Relaxed surfaces of Lu4Zr3O12 (P-1)

Miller indices refer to the conventional cell with roughly a = 6.2 Å, b = 6.3 Å, c = 6.4 Å, alpha = 99.6°, beta = 99.1°, gamma = 99.5°. A slab's termination, or an adsorbate's site, needn't be the most stable one. Unless it was free, the lattice is the bulk crystal's, which may come from another functional.

A (111) slab (16 Lu, 48 O and 12 Zr atoms), relaxed in r2SCAN:
76
Lattice="9.5765 0 0 4.7117 8.4256 0 0 0 26.6219" pbc="T T F"
O 2.865 3.545 7.938
O 6.085 4.374 7.892
O 5.536 1.111 8.007
O 13.029 6.99 8.183
O 6.605 8.299 8.215
O 8.715 1.827 8.318
Zr 7.357 0.346 8.639
Lu 1.429 1.948 8.704
Zr 4.761 3.013 8.665
Lu 5.574 6.418 8.677
Lu 7.965 3.877 9.035
Lu 8.649 8.051 9.019
Zr 11.841 5.331 9.075
O 10.22 4.034 9.317
O 10.66 7.151 9.252
O 7.64 6.026 9.435
O 3.555 1.624 9.779
O 4.118 4.797 9.825
O 6.372 2.808 10.07
O 7.764 0.346 10.628
O 1.109 1.653 10.829
O 5.501 6.92 10.868
O 11.475 5.523 11.16
O 8.276 4.253 11.284
O 8.671 7.653 11.262
Zr 7.321 6.105 11.545
Lu 10.332 3.667 11.643
Lu 10.913 7.588 11.641
Zr 9.538 0.227 11.827
Lu 3.253 1.254 11.93
Lu 3.928 5.234 12.001
Zr 6.869 2.738 12.068
O 5.518 1.217 12.329
O 2.843 3.319 12.412
O 5.954 4.601 12.372
O 8.731 1.965 12.759
O 13.097 7.268 12.813
O 1.628 0.06 13.021
O 7.816 6.071 13.601
O 10.635 7.289 13.809
O 10.289 4.166 13.863
O 6.601 2.811 14.21
O 3.489 1.53 14.25
O 3.926 4.913 14.293
Lu 5.516 0.897 14.621
Zr 2.575 3.392 14.554
Lu 6.191 4.877 14.692
Zr 9.483 5.903 14.795
Lu 8.688 2.464 14.979
Lu 12.819 6.968 14.981
Zr 2.123 0.026 15.077
O 1.168 1.878 15.337
O 5.484 6.903 15.36
O 7.546 0.608 15.462
O 8.335 4.478 15.793
O 8.654 7.636 15.754
O 11.257 5.785 15.994
O 3.072 3.322 16.552
O 5.326 1.334 16.797
O 5.888 4.506 16.843
O 1.804 0.105 17.187
O 8.801 2.097 17.305
O 13.072 7.406 17.37
Zr 7.179 0.8 17.547
Lu 1.479 2.254 17.587
Lu 5.506 6.506 17.603
Lu 8.015 4.183 17.918
Lu 8.581 8.138 17.945
Zr 4.683 3.118 17.957
Zr 11.664 5.785 17.983
O 10.305 4.303 18.304
O 7.55 6.258 18.407
O 10.703 7.567 18.439
O 3.908 5.02 18.615
O 3.359 1.756 18.73
O 6.579 2.586 18.684

A (01-2) slab (16 Lu, 48 O and 12 Zr atoms), relaxed in r2SCAN:
76
Lattice="6.2665 0 0 3.0601 12.7541 0 0 0 26.2807" pbc="T T F"
O 3.996 7.396 7.653
O 7.099 5.489 7.805
O 4.32 3.53 7.907
O 7.334 8.924 7.98
O 4.317 0.279 8.071
O 0.705 1.997 8.164
Lu 3.105 5.452 8.339
Lu 2.931 1.921 8.539
Zr 6.188 3.942 8.695
Lu 6.008 7.345 8.658
Lu 6.556 10.884 8.707
Zr 6.195 0.134 8.758
Zr 2.957 8.774 8.753
O 8.799 10.902 8.818
O 5.011 12.483 9.127
O 4.912 9.329 9.267
O 2.111 3.903 9.53
O 4.999 5.545 9.544
O 2.386 7.023 9.692
O 3.253 1.816 10.631
O 5.987 0.209 10.766
O 6.157 3.449 10.787
O 6.53 10.851 10.877
O 6.32 7.611 10.989
O 2.688 9.309 11.129
Lu 2.203 0.02 11.324
Zr 1.997 3.474 11.494
Lu 4.938 9.2 11.479
Lu 5.379 5.469 11.673
Zr 1.975 7.322 11.673
Zr 8.317 11.25 11.799
Lu 5.072 1.96 11.909
O 1.338 5.401 12.023
O 3.991 7.121 12.211
O 3.848 3.854 12.318
O 1.289 1.73 12.489
O 4.129 11.274 12.467
O 4.032 0.052 12.615
O 5.266 9.215 13.665
O 8.009 7.537 13.792
O 8.228 10.747 13.814
O 5.45 5.413 13.963
O 5.307 2.146 14.07
O 1.693 3.867 14.258
Lu 4.226 7.307 14.371
Zr 4.041 10.772 14.481
Zr 1.056 1.946 14.608
Lu 3.918 3.798 14.608
Lu 4.36 0.067 14.801
Zr 7.3 5.793 14.787
Lu 7.095 9.247 14.956
O 3.403 12.712 15.152
O 2.978 1.656 15.292
O 5.828 11.17 15.404
O 3.14 5.818 15.493
O 3.31 9.058 15.515
O 6.045 7.451 15.65
O 0.646 2.244 16.589
O 4.299 3.722 16.736
O 7.186 5.364 16.751
O 7.446 12.692 17.014
O 7.347 9.538 17.154
Zr 6.341 0.493 17.528
Zr 3.103 9.133 17.523
O 3.558 11.119 17.463
Lu 3.289 1.922 17.623
Zr 3.11 5.325 17.586
Lu 5.802 11.137 17.574
Lu 6.366 7.346 17.742
Lu 6.193 3.815 17.942
O 2.326 7.27 18.117
O 4.981 8.988 18.21
O 1.964 0.343 18.301
O 4.978 5.737 18.374
O 2.199 3.778 18.475
O 5.302 1.871 18.627

A (1-20) slab (16 Lu, 48 O and 12 Zr atoms), relaxed in r2SCAN:
76
Lattice="6.4326 0 0 3.018 12.7159 0 0 0 26.0088" pbc="T T F"
O 4.203 7.089 7.585
O 4.244 3.601 7.792
O 7.322 5.74 7.863
O 4.389 0.28 8.037
O 0.774 1.864 7.982
O 7.328 8.763 7.967
Zr 3.241 5.341 8.391
Lu 2.955 1.918 8.462
Zr 6.054 7.276 8.541
Lu 6.405 3.886 8.58
Zr 6.292 0.139 8.679
Lu 2.951 8.712 8.709
Lu 6.602 10.782 8.672
O 8.83 10.873 8.859
O 5.008 9.204 9.125
O 4.982 12.397 9.256
O 2.138 3.879 9.39
O 5.069 5.484 9.467
O 2.656 6.788 9.743
O 6.023 0.386 10.621
O 3.366 1.718 10.557
O 6.467 7.52 10.729
O 6.27 3.315 10.764
O 6.534 10.781 10.804
O 2.775 9.152 10.986
Lu 5.01 9.141 11.343
Zr 5.385 12.63 11.287
Lu 1.98 3.418 11.534
Lu 5.502 5.39 11.587
Zr 1.975 7.287 11.561
Lu 8.52 11.147 11.588
Zr 5.094 1.954 11.741
O 7.674 5.435 12.062
O 4.043 3.75 12.164
O 4.069 7.028 12.243
O 4.235 11.2 12.249
O 1.42 1.419 12.407
O 4.09 0.09 12.487
O 5.454 9.029 13.521
O 8.123 7.7 13.601
O 5.475 2.091 13.766
O 5.501 5.369 13.845
O 8.327 10.635 13.76
O 1.87 3.684 13.947
Zr 4.45 7.165 14.267
Zr 1.136 1.832 14.448
Lu 4.042 3.729 14.422
Lu 4.042 10.688 14.421
Lu 7.564 5.701 14.474
Zr 7.177 9.204 14.721
Lu 7.552 12.694 14.666
O 3.354 12.683 15.023
O 3.274 5.804 15.245
O 6.028 11.054 15.205
O 3.077 1.598 15.28
O 3.521 8.733 15.388
O 6.177 7.401 15.452
O 6.888 2.33 16.266
O 4.475 3.635 16.541
O 7.406 5.239 16.619
O 7.58 9.437 16.753
O 7.554 12.631 16.884
O 3.732 10.962 17.15
Lu 0.161 0.406 17.299
Zr 3.251 8.98 17.33
Lu 5.96 11.052 17.337
Lu 3.139 5.233 17.429
Zr 3.49 1.843 17.467
Lu 6.589 7.201 17.547
Zr 6.303 3.778 17.618
O 2.216 0.356 18.042
O 2.338 7.255 18.026
O 5.155 8.839 17.972
O 2.222 3.379 18.146
O 5.3 5.518 18.217
O 5.341 2.029 18.424

A (20-1) slab (16 Lu, 48 O and 12 Zr atoms), relaxed in r2SCAN:
76
Lattice="6.2876 0 0 3.0757 13.0147 0 0 0 26.1664" pbc="T T F"
O 0.143 0.04 7.721
O 3.194 1.815 7.725
O 6.196 11.034 7.861
O 6.39 3.562 7.993
O 5.933 8.168 8.108
O 3.119 9.289 8.159
Lu 7.341 12.989 8.307
Lu 1.21 1.731 8.616
Zr 7.37 9.581 8.602
Lu 4.105 11.363 8.641
Zr 4.173 7.535 8.725
Lu 4.351 3.293 8.759
Zr 7.116 5.211 8.931
O 2.152 6.796 9.02
O 5.042 5.608 9.101
O 2.358 3.903 9.386
O 8.239 11.346 9.496
O 5.123 1.486 9.623
O 2.254 0.033 9.665
O 7.155 9.146 10.57
O 4.274 7.694 10.671
O 4.276 10.885 10.824
O 7.103 5.239 10.964
O 0.98 2.285 11.071
O 4.413 3.669 11.159
Lu 1.978 7.346 11.336
Zr 2.338 3.748 11.531
Zr 5.348 1.763 11.615
Lu 5.091 5.779 11.627
Lu 8.46 10.859 11.584
Zr 5.06 12.748 11.641
Lu 5.284 9.313 11.872
O 3.314 1.34 12.124
O 9.281 12.911 12.072
O 3.03 5.711 12.348
O 6.437 11.289 12.273
O 2.909 8.953 12.495
O 6.366 7.447 12.582
O 2.037 3.561 13.584
O 5.495 2.055 13.671
O 5.374 5.297 13.818
O 5.043 12.734 13.893
O 5.09 9.668 14.043
O 8.486 11.112 14.094
Lu 3.12 1.695 14.295
Lu 3.313 5.229 14.54
Zr 6.42 11.275 14.526
Lu 6.232 0.149 14.582
Zr 6.066 7.26 14.635
Zr 3.056 9.246 14.552
Lu 6.426 3.663 14.83
O 3.991 7.34 15.007
O 7.423 8.723 15.096
O 7.588 5.769 15.202
O 4.128 0.124 15.342
O 4.129 3.314 15.495
O 1.249 1.863 15.596
O 3.281 9.522 16.544
O 6.15 10.975 16.502
O 3.24 12.676 16.671
O 6.046 7.105 16.78
O 6.251 4.212 17.146
O 3.361 5.4 17.065
Zr 7.575 5.797 17.235
Zr 4.23 3.473 17.442
Lu 4.053 7.715 17.407
Lu 7.374 12.66 17.526
Zr 1.034 1.427 17.565
Lu 7.194 9.277 17.551
Lu 4.139 11.034 17.859
O 5.285 1.719 18.008
O 2.47 2.84 18.059
O 2.014 7.446 18.173
O 5.284 12.989 18.306
O 5.209 9.194 18.441
O 8.261 10.968 18.445
